Relaxed structures from a DFT study of the bcc Mo(110) / D513 Pd2Al3(11-20) junction

They can include metastable forms and reference structures, such as a clean host or a free molecule. Learned potentials proposed many of the starting structures, and made any amorphous part.

The stack (30 Al, 55 Mo and 20 Pd atoms), relaxed in r2SCAN under constraints:
105
Lattice="5.1937 0 0 0 14.6946 0 0 0 33" pbc="T T F"
Mo 1.416 0.668 6.5
Mo 4.249 2.004 6.5
Mo 1.889 3.34 6.5
Mo 4.722 4.676 6.5
Mo 2.361 6.011 6.5
Mo 0 7.347 6.5
Mo 2.833 8.683 6.5
Mo 0.472 10.019 6.5
Mo 3.305 11.355 6.5
Mo 0.944 12.691 6.5
Mo 3.777 14.027 6.5
Mo 0 0 8.739
Mo 2.833 1.336 8.739
Mo 0.472 2.672 8.739
Mo 3.305 4.008 8.739
Mo 0.944 5.343 8.739
Mo 3.777 6.679 8.739
Mo 1.416 8.015 8.739
Mo 4.249 9.351 8.739
Mo 1.889 10.687 8.739
Mo 4.722 12.023 8.739
Mo 2.361 13.359 8.739
Mo 1.426 0.667 10.979
Mo 4.255 2.005 10.981
Mo 1.891 3.336 10.99
Mo 4.72 4.671 10.976
Mo 2.355 6.009 10.976
Mo 5.187 7.345 10.978
Mo 2.827 8.685 10.973
Mo 0.467 10.019 10.976
Mo 3.303 11.357 10.973
Mo 0.947 12.693 10.978
Mo 3.786 14.026 10.988
Mo 2.869 1.335 13.225
Mo 0.514 2.678 13.226
Mo 3.293 3.992 13.229
Mo 0.932 5.341 13.205
Mo 3.765 6.682 13.198
Mo 1.378 8.023 13.215
Mo 4.216 9.349 13.196
Mo 1.88 10.691 13.205
Mo 4.733 12.015 13.219
Mo 2.385 13.356 13.214
Mo 0.017 14.687 13.213
Mo 1.539 0.66 15.383
Mo 4.324 2.026 15.425
Mo 4.749 4.697 15.392
Mo 2.266 5.979 15.372
Mo 5.114 7.358 15.424
Mo 2.773 8.668 15.384
Mo 3.273 11.332 15.387
Mo 0.946 12.687 15.436
Mo 1.902 3.318 15.518
Mo 0.406 10.005 15.477
Mo 3.887 14.014 15.478
Al 3.922 3.673 17.642
Al 3.514 6.496 17.596
Al 1.231 8.328 17.63
Al 4.62 11.765 17.606
Al 2.362 13.471 17.649
Al 0.445 0.951 17.704
Pd 3.12 1.263 17.736
Pd 0.796 5.64 17.772
Pd 3.976 9.065 17.81
Pd 1.804 10.961 17.759
Pd 3.601 4.952 19.782
Pd 2.071 7.359 19.811
Pd 3.456 12.281 19.827
Pd 1.705 0.064 19.854
Al 2.759 2.489 19.86
Al 4.708 7.52 19.865
Al 2.651 9.837 19.863
Al 0.828 12.283 19.927
Al 4.357 14.692 19.885
Al 0.914 5.014 20.127
Al 2.639 13.507 21.945
Al 0.82 1.25 21.964
Pd 3.48 1.248 21.972
Pd 1.898 3.698 21.953
Al 4.533 3.672 21.983
Al 2.837 6.157 21.973
Al 0.929 8.604 21.985
Pd 3.576 8.614 21.952
Pd 1.882 11.049 21.968
Al 4.535 11.049 21.966
Pd 1.895 0.028 24.057
Al 4.552 0.022 24.057
Al 2.712 2.477 24.057
Al 0.873 4.932 24.057
Pd 3.53 4.926 24.057
Pd 1.895 7.375 24.057
Al 4.552 7.369 24.057
Al 2.712 9.824 24.057
Al 0.873 12.28 24.057
Pd 3.53 12.273 24.057
Al 0.873 1.259 26.156
Pd 3.53 1.253 26.156
Pd 1.895 3.702 26.156
Al 4.552 3.695 26.156
Al 2.712 6.151 26.156
Al 0.873 8.606 26.156
Pd 3.53 8.6 26.156
Pd 1.895 11.049 26.156
Al 4.552 11.043 26.156
Al 2.712 13.498 26.156

The stack (30 Al, 55 Mo and 20 Pd atoms), relaxed in r2SCAN under constraints:
105
Lattice="5.1937 0 0 0 14.6946 0 0 0 33" pbc="T T F"
Mo 1.416 0.668 6.5
Mo 4.249 2.004 6.5
Mo 1.889 3.34 6.5
Mo 4.722 4.676 6.5
Mo 2.361 6.011 6.5
Mo 0 7.347 6.5
Mo 2.833 8.683 6.5
Mo 0.472 10.019 6.5
Mo 3.305 11.355 6.5
Mo 0.944 12.691 6.5
Mo 3.777 14.027 6.5
Mo 0 0 8.739
Mo 2.833 1.336 8.739
Mo 0.472 2.672 8.739
Mo 3.305 4.008 8.739
Mo 0.944 5.343 8.739
Mo 3.777 6.679 8.739
Mo 1.416 8.015 8.739
Mo 4.249 9.351 8.739
Mo 1.889 10.687 8.739
Mo 4.722 12.023 8.739
Mo 2.361 13.359 8.739
Mo 1.42 0.67 10.978
Mo 4.258 2.003 10.988
Mo 1.898 3.339 10.979
Mo 4.727 4.677 10.98
Mo 2.364 6.007 10.99
Mo 5.193 7.342 10.976
Mo 2.827 8.68 10.976
Mo 0.466 10.016 10.978
Mo 3.3 11.356 10.973
Mo 0.94 12.691 10.976
Mo 3.776 14.029 10.973
Mo 2.858 1.332 13.213
Mo 0.491 2.663 13.212
Mo 3.343 4.006 13.224
Mo 0.987 5.349 13.226
Mo 3.765 6.663 13.229
Mo 1.404 8.011 13.205
Mo 4.237 9.353 13.198
Mo 1.85 10.694 13.214
Mo 4.688 12.02 13.197
Mo 2.353 13.362 13.205
Mo 0.013 14.686 13.219
Mo 1.421 0.663 15.438
Mo 2.016 3.333 15.378
Mo 4.797 4.695 15.425
Mo 0.027 7.366 15.394
Mo 2.735 8.651 15.369
Mo 0.392 10.027 15.425
Mo 3.246 11.339 15.385
Mo 3.747 14.003 15.388
Mo 4.362 1.989 15.477
Mo 2.377 5.99 15.52
Mo 0.88 12.674 15.477
Al 2.847 1.43 17.649
Al 3.987 9.146 17.595
Al 1.71 10.986 17.628
Al 5.1 14.423 17.606
Al 0.91 3.57 17.694
Pd 3.594 3.92 17.735
Al 4.438 6.318 17.652
Pd 1.272 8.3 17.771
Pd 4.455 11.72 17.812
Pd 2.282 13.616 17.757
Pd 3.933 0.238 19.827
Pd 4.078 7.605 19.782
Pd 2.548 10.012 19.81
Al 1.306 0.242 19.927
Pd 2.18 2.717 19.852
Al 4.831 2.65 19.889
Al 3.233 5.144 19.858
Al 5.185 10.174 19.863
Al 3.122 12.49 19.862
Al 1.392 7.665 20.123
Al 3.115 1.468 21.944
Al 1.296 3.905 21.963
Pd 3.955 3.904 21.971
Al 5.009 6.328 21.983
Pd 2.373 6.353 21.953
Al 3.311 8.812 21.972
Al 1.404 11.259 21.984
Pd 4.052 11.269 21.951
Pd 2.358 13.704 21.968
Al 5.011 13.704 21.967
Al 1.348 0.243 24.056
Pd 4.005 0.236 24.056
Pd 2.371 2.685 24.056
Al 5.028 2.679 24.056
Al 3.188 5.134 24.056
Al 1.348 7.59 24.056
Pd 4.005 7.584 24.056
Pd 2.371 10.033 24.056
Al 5.028 10.026 24.056
Al 3.188 12.482 24.056
Al 3.188 1.461 26.155
Al 1.348 3.916 26.155
Pd 4.005 3.91 26.155
Pd 2.371 6.359 26.155
Al 5.028 6.353 26.155
Al 3.188 8.808 26.155
Al 1.348 11.264 26.155
Pd 4.005 11.257 26.155
Pd 2.371 13.706 26.155
Al 5.028 13.7 26.155

The stack (30 Al, 55 Mo and 20 Pd atoms), relaxed in r2SCAN under constraints:
105
Lattice="5.1937 0 0 0 14.6946 0 0 0 33" pbc="T T F"
Mo 1.416 0.668 6.5
Mo 4.249 2.004 6.5
Mo 1.889 3.34 6.5
Mo 4.722 4.676 6.5
Mo 2.361 6.011 6.5
Mo 0 7.347 6.5
Mo 2.833 8.683 6.5
Mo 0.472 10.019 6.5
Mo 3.305 11.355 6.5
Mo 0.944 12.691 6.5
Mo 3.777 14.027 6.5
Mo 0 0 8.739
Mo 2.833 1.336 8.739
Mo 0.472 2.672 8.739
Mo 3.305 4.008 8.739
Mo 0.944 5.343 8.739
Mo 3.777 6.679 8.739
Mo 1.416 8.015 8.739
Mo 4.249 9.351 8.739
Mo 1.889 10.687 8.739
Mo 4.722 12.023 8.739
Mo 2.361 13.359 8.739
Mo 1.418 0.664 10.99
Mo 4.248 2.001 10.976
Mo 1.883 3.338 10.977
Mo 4.715 4.674 10.978
Mo 2.354 6.014 10.973
Mo 5.188 7.349 10.977
Mo 2.829 8.687 10.973
Mo 0.474 10.023 10.978
Mo 3.312 11.356 10.988
Mo 0.952 12.691 10.979
Mo 3.781 14.029 10.98
Mo 0.039 0.006 13.223
Mo 2.823 1.321 13.226
Mo 0.462 2.67 13.206
Mo 3.294 4.011 13.2
Mo 0.908 5.35 13.216
Mo 3.743 6.679 13.197
Mo 1.407 8.02 13.205
Mo 4.258 9.344 13.218
Mo 1.91 10.686 13.215
Mo 4.736 12.017 13.213
Mo 2.393 13.357 13.226
Mo 4.282 2.028 15.391
Mo 1.806 3.301 15.381
Mo 4.649 4.69 15.423
Mo 2.303 5.994 15.386
Mo 2.798 8.657 15.388
Mo 0.47 10.015 15.431
Mo 1.056 12.678 15.39
Mo 3.85 14.051 15.424
Mo 1.424 0.642 15.507
Mo 5.13 7.337 15.477
Mo 3.408 11.343 15.48
Al 3.325 1.067 17.614
Al 3.052 3.876 17.599
Al 0.751 5.678 17.632
Al 4.135 9.132 17.602
Al 1.863 10.831 17.649
Al 5.175 13.065 17.72
Pd 2.64 13.317 17.735
Pd 0.334 2.988 17.77
Pd 3.5 6.436 17.808
Pd 1.316 8.317 17.762
Pd 3.117 2.32 19.78
Pd 1.588 4.727 19.817
Pd 2.973 9.648 19.824
Al 4.227 4.89 19.873
Al 2.174 7.202 19.864
Al 0.345 9.65 19.927
Pd 1.224 12.126 19.855
Al 3.876 12.058 19.874
Al 2.286 14.547 19.863
Al 0.428 2.384 20.133
Al 2.162 10.873 21.943
Al 4.051 1.036 21.981
Pd 1.417 1.063 21.953
Al 2.359 3.522 21.973
Al 0.448 5.974 21.988
Pd 3.096 5.982 21.955
Pd 1.401 8.416 21.967
Al 4.054 8.417 21.964
Al 0.34 13.309 21.963
Pd 3 13.307 21.971
Al 0.393 2.298 24.055
Pd 3.05 2.292 24.055
Pd 1.416 4.741 24.055
Al 4.073 4.735 24.055
Al 2.233 7.19 24.055
Al 0.393 9.646 24.055
Pd 3.05 9.639 24.055
Pd 1.416 12.088 24.055
Al 4.073 12.082 24.055
Al 2.233 14.538 24.055
Pd 1.416 1.068 26.155
Al 4.073 1.061 26.155
Al 2.233 3.517 26.155
Al 0.393 5.972 26.155
Pd 3.05 5.966 26.155
Pd 1.416 8.415 26.155
Al 4.073 8.408 26.155
Al 2.233 10.864 26.155
Al 0.393 13.319 26.155
Pd 3.05 13.313 26.155

The stack (30 Al, 55 Mo and 20 Pd atoms), relaxed in r2SCAN under constraints:
105
Lattice="5.1937 0 0 0 14.6946 0 0 0 33" pbc="T T F"
Mo 1.416 0.668 6.5
Mo 4.249 2.004 6.5
Mo 1.889 3.34 6.5
Mo 4.722 4.676 6.5
Mo 2.361 6.011 6.5
Mo 0 7.347 6.5
Mo 2.833 8.683 6.5
Mo 0.472 10.019 6.5
Mo 3.305 11.355 6.5
Mo 0.944 12.691 6.5
Mo 3.777 14.027 6.5
Mo 0 0 8.739
Mo 2.833 1.336 8.739
Mo 0.472 2.672 8.739
Mo 3.305 4.008 8.739
Mo 0.944 5.343 8.739
Mo 3.777 6.679 8.739
Mo 1.416 8.015 8.739
Mo 4.249 9.351 8.739
Mo 1.889 10.687 8.739
Mo 4.722 12.023 8.739
Mo 2.361 13.359 8.739
Mo 1.418 0.67 10.987
Mo 4.252 2.008 10.983
Mo 1.889 3.344 10.99
Mo 4.722 4.671 10.984
Mo 2.361 6.009 10.988
Mo 5.192 7.335 10.979
Mo 2.827 8.679 10.968
Mo 0.472 10.013 10.977
Mo 3.305 11.355 10.969
Mo 0.945 12.694 10.972
Mo 3.778 14.031 10.976
Mo 0.026 0.002 13.215
Mo 2.828 1.342 13.222
Mo 0.474 2.68 13.228
Mo 3.296 4.012 13.229
Mo 0.949 5.351 13.249
Mo 3.755 6.673 13.212
Mo 1.4 8.008 13.209
Mo 4.249 9.35 13.193
Mo 1.871 10.692 13.195
Mo 4.726 12.021 13.197
Mo 2.38 13.364 13.206
Mo 2.79 8.687 15.338
Mo 1.431 0.623 15.442
Mo 4.3 2.035 15.394
Mo 4.698 4.702 15.43
Mo 0.446 10.014 15.418
Mo 3.331 11.358 15.38
Mo 3.81 14.043 15.385
Mo 1.863 3.323 15.491
Mo 2.346 6.026 15.496
Mo 5.163 7.359 15.458
Mo 0.938 12.655 15.459
Al 3.045 1.314 17.561
Al 3.234 4.165 17.643
Al 4.112 8.87 17.621
Al 1.957 10.887 17.608
Al 0.581 5.7 17.653
Pd 1.419 8.256 17.708
Pd 2.658 13.49 17.724
Al 0.116 14.106 17.739
Pd 4.68 11.48 17.796
Pd 0.483 1.97 17.857
Al 1.982 0.192 19.802
Pd 3.008 2.608 19.759
Al 0.364 9.873 19.809
Pd 2.992 9.899 19.758
Pd 1.483 5.066 19.893
Al 2.175 7.471 19.871
Pd 1.235 12.4 19.877
Al 3.867 12.479 19.918
Al 4.125 5.066 20.032
Al 0.338 2.738 20.176
Al 4.043 8.762 21.948
Al 2.138 11.18 21.929
Pd 2.951 13.642 21.947
Al 3.984 1.345 21.982
Pd 1.361 1.375 21.988
Al 2.281 3.829 21.987
Al 0.408 6.314 22.016
Pd 3.065 6.32 21.974
Pd 1.386 8.746 21.96
Al 0.302 13.612 21.971
Al 2.195 0.169 24.061
Al 0.355 2.624 24.061
Pd 3.012 2.618 24.061
Pd 1.377 5.067 24.061
Al 4.035 5.06 24.061
Al 2.195 7.516 24.061
Al 0.355 9.971 24.061
Pd 3.012 9.965 24.061
Pd 1.377 12.414 24.061
Al 4.035 12.408 24.061
Pd 1.377 1.393 26.16
Al 4.035 1.387 26.16
Al 2.195 3.842 26.16
Al 0.355 6.298 26.16
Pd 3.012 6.291 26.16
Pd 1.377 8.74 26.16
Al 4.035 8.734 26.16
Al 2.195 11.19 26.16
Al 0.355 13.645 26.16
Pd 3.012 13.639 26.16

The stack (30 Al, 55 Mo and 20 Pd atoms), relaxed in r2SCAN under constraints:
105
Lattice="5.1937 0 0 0 14.6946 0 0 0 33" pbc="T T F"
Mo 1.416 0.668 6.5
Mo 4.249 2.004 6.5
Mo 1.889 3.34 6.5
Mo 4.722 4.676 6.5
Mo 2.361 6.011 6.5
Mo 0 7.347 6.5
Mo 2.833 8.683 6.5
Mo 0.472 10.019 6.5
Mo 3.305 11.355 6.5
Mo 0.944 12.691 6.5
Mo 3.777 14.027 6.5
Mo 0 0 8.739
Mo 2.833 1.336 8.739
Mo 0.472 2.672 8.739
Mo 3.305 4.008 8.739
Mo 0.944 5.343 8.739
Mo 3.777 6.679 8.739
Mo 1.416 8.015 8.739
Mo 4.249 9.351 8.739
Mo 1.889 10.687 8.739
Mo 4.722 12.023 8.739
Mo 2.361 13.359 8.739
Mo 1.423 0.666 10.977
Mo 4.26 1.999 10.984
Mo 1.898 3.333 10.974
Mo 4.724 4.671 10.973
Mo 2.355 6.006 10.974
Mo 5.18 7.348 10.968
Mo 2.818 8.689 10.983
Mo 0.465 10.018 10.982
Mo 3.301 11.357 10.976
Mo 0.945 12.689 10.981
Mo 3.78 14.024 10.98
Mo 2.873 1.332 13.222
Mo 0.496 2.661 13.212
Mo 3.317 4.004 13.227
Mo 0.932 5.337 13.189
Mo 3.741 6.673 13.194
Mo 1.392 8.017 13.205
Mo 4.218 9.357 13.211
Mo 1.857 10.695 13.229
Mo 4.715 12.012 13.216
Mo 2.384 13.36 13.209
Mo 0.038 14.676 13.22
Mo 5.046 7.323 15.34
Mo 1.505 0.683 15.433
Mo 4.408 2.014 15.429
Mo 1.981 3.327 15.449
Mo 4.801 4.707 15.392
Mo 2.301 5.972 15.442
Mo 2.688 8.668 15.433
Mo 3.283 11.345 15.393
Mo 3.837 14.029 15.398
Mo 0.418 9.997 15.485
Mo 0.969 12.696 15.496
Al 2.92 1.671 17.642
Al 0.996 7.605 17.587
Al 0.078 14.479 17.631
Pd 4.065 3.985 17.736
Pd 3.34 6.801 17.741
Al 4.008 9.289 17.664
Al 1.874 11.149 17.665
Al 1.484 4.565 17.828
Pd 4.629 11.803 17.763
Pd 2.525 13.822 17.806
Pd 4.284 0.62 19.796
Al 0.126 3.01 19.791
Al 3.73 5.469 19.809
Pd 2.984 10.409 19.84
Al 1.653 0.562 19.915
Pd 2.626 3.029 19.892
Pd 4.746 7.98 19.856
Al 0.417 10.429 19.901
Al 3.691 12.854 19.856
Al 2.087 7.975 19.956
Al 3.595 1.825 21.945
Pd 4.457 4.253 21.939
Al 0.378 6.7 21.947
Al 3.792 9.157 21.944
Pd 2.8 14.058 21.948
Al 1.791 4.268 21.953
Pd 2.922 6.702 21.95
Al 1.863 11.621 21.975
Pd 4.517 11.63 21.958
Al 0.26 14.054 21.972
Al 1.835 0.59 24.04
Pd 4.492 0.584 24.04
Al 0.321 3.027 24.04
Pd 2.857 3.033 24.04
Al 3.675 5.482 24.04
Al 1.835 7.938 24.04
Pd 4.492 7.931 24.04
Al 0.321 10.374 24.04
Pd 2.857 10.381 24.04
Al 3.675 12.83 24.04
Al 3.675 1.809 26.139
Al 1.835 4.264 26.139
Pd 4.492 4.258 26.139
Al 0.321 6.701 26.139
Pd 2.857 6.707 26.139
Al 3.675 9.156 26.139
Al 1.835 11.611 26.139
Pd 4.492 11.605 26.139
Al 0.321 14.048 26.139
Pd 2.857 14.054 26.139

One of the parted halves (55 Mo atoms), relaxed in r2SCAN with the first 22 atoms held:
55
Lattice="5.1937 0 0 0 14.6946 0 0 0 33" pbc="T T F"
Mo 1.416 0.668 6.5
Mo 4.249 2.004 6.5
Mo 1.889 3.34 6.5
Mo 4.722 4.676 6.5
Mo 2.361 6.011 6.5
Mo 0 7.347 6.5
Mo 2.833 8.683 6.5
Mo 0.472 10.019 6.5
Mo 3.305 11.355 6.5
Mo 0.944 12.691 6.5
Mo 3.777 14.027 6.5
Mo 0 0 8.739
Mo 2.833 1.336 8.739
Mo 0.472 2.672 8.739
Mo 3.305 4.008 8.739
Mo 0.944 5.343 8.739
Mo 3.777 6.679 8.739
Mo 1.416 8.015 8.739
Mo 4.249 9.351 8.739
Mo 1.889 10.687 8.739
Mo 4.722 12.023 8.739
Mo 2.361 13.359 8.739
Mo 1.416 0.668 10.979
Mo 4.249 2.004 10.979
Mo 1.888 3.339 10.979
Mo 4.721 4.675 10.979
Mo 2.361 6.011 10.979
Mo 0 7.347 10.979
Mo 2.833 8.683 10.979
Mo 0.472 10.019 10.979
Mo 3.305 11.355 10.979
Mo 0.944 12.691 10.979
Mo 3.777 14.027 10.979
Mo 0 0 13.228
Mo 2.833 1.336 13.228
Mo 0.472 2.672 13.228
Mo 3.305 4.007 13.228
Mo 0.944 5.344 13.228
Mo 3.777 6.679 13.228
Mo 1.416 8.015 13.228
Mo 4.249 9.351 13.228
Mo 1.889 10.687 13.228
Mo 4.722 12.023 13.228
Mo 2.361 13.359 13.228
Mo 1.416 0.668 15.365
Mo 4.249 2.004 15.365
Mo 1.888 3.34 15.365
Mo 4.722 4.676 15.365
Mo 2.361 6.012 15.365
Mo 0 7.346 15.365
Mo 2.833 8.683 15.365
Mo 0.472 10.018 15.365
Mo 3.305 11.354 15.365
Mo 0.944 12.691 15.365
Mo 3.777 14.026 15.365

One of the parted halves (30 Al and 20 Pd atoms), relaxed in r2SCAN with the first 20 atoms held:
50
Lattice="5.1937 0 0 0 14.6946 0 0 0 33" pbc="T T F"
Al 0.393 2.298 24.055
Pd 3.05 2.292 24.055
Pd 1.416 4.741 24.055
Al 4.073 4.735 24.055
Al 2.233 7.19 24.055
Al 0.393 9.646 24.055
Pd 3.05 9.639 24.055
Pd 1.416 12.088 24.055
Al 4.073 12.082 24.055
Al 2.233 14.538 24.055
Pd 1.416 1.068 26.155
Al 4.073 1.061 26.155
Al 2.233 3.517 26.155
Al 0.393 5.972 26.155
Pd 3.05 5.966 26.155
Pd 1.416 8.415 26.155
Al 4.073 8.408 26.155
Al 2.233 10.864 26.155
Al 0.393 13.319 26.155
Pd 3.05 13.313 26.155
Pd 1.438 1.091 17.842
Al 2.235 3.518 17.767
Pd 3.03 5.946 17.842
Pd 1.439 8.437 17.842
Al 2.234 10.865 17.766
Pd 3.028 13.294 17.843
Al 4.064 0.988 17.851
Al 0.403 6.049 17.852
Al 4.065 8.335 17.85
Al 0.402 13.397 17.853
Al 0.398 2.297 19.836
Al 4.069 4.739 19.836
Al 0.398 9.644 19.836
Al 4.069 12.086 19.836
Pd 3.064 2.311 19.927
Pd 1.403 4.725 19.926
Al 2.234 7.192 19.863
Pd 3.064 9.658 19.926
Pd 1.403 12.072 19.926
Al 2.234 14.539 19.863
Pd 1.408 1.062 21.967
Al 4.081 1.059 21.968
Al 2.233 3.517 21.984
Al 0.386 5.976 21.968
Pd 3.059 5.973 21.967
Pd 1.408 8.409 21.967
Al 4.081 8.407 21.967
Al 2.233 10.864 21.984
Al 0.386 13.322 21.968
Pd 3.059 13.32 21.967
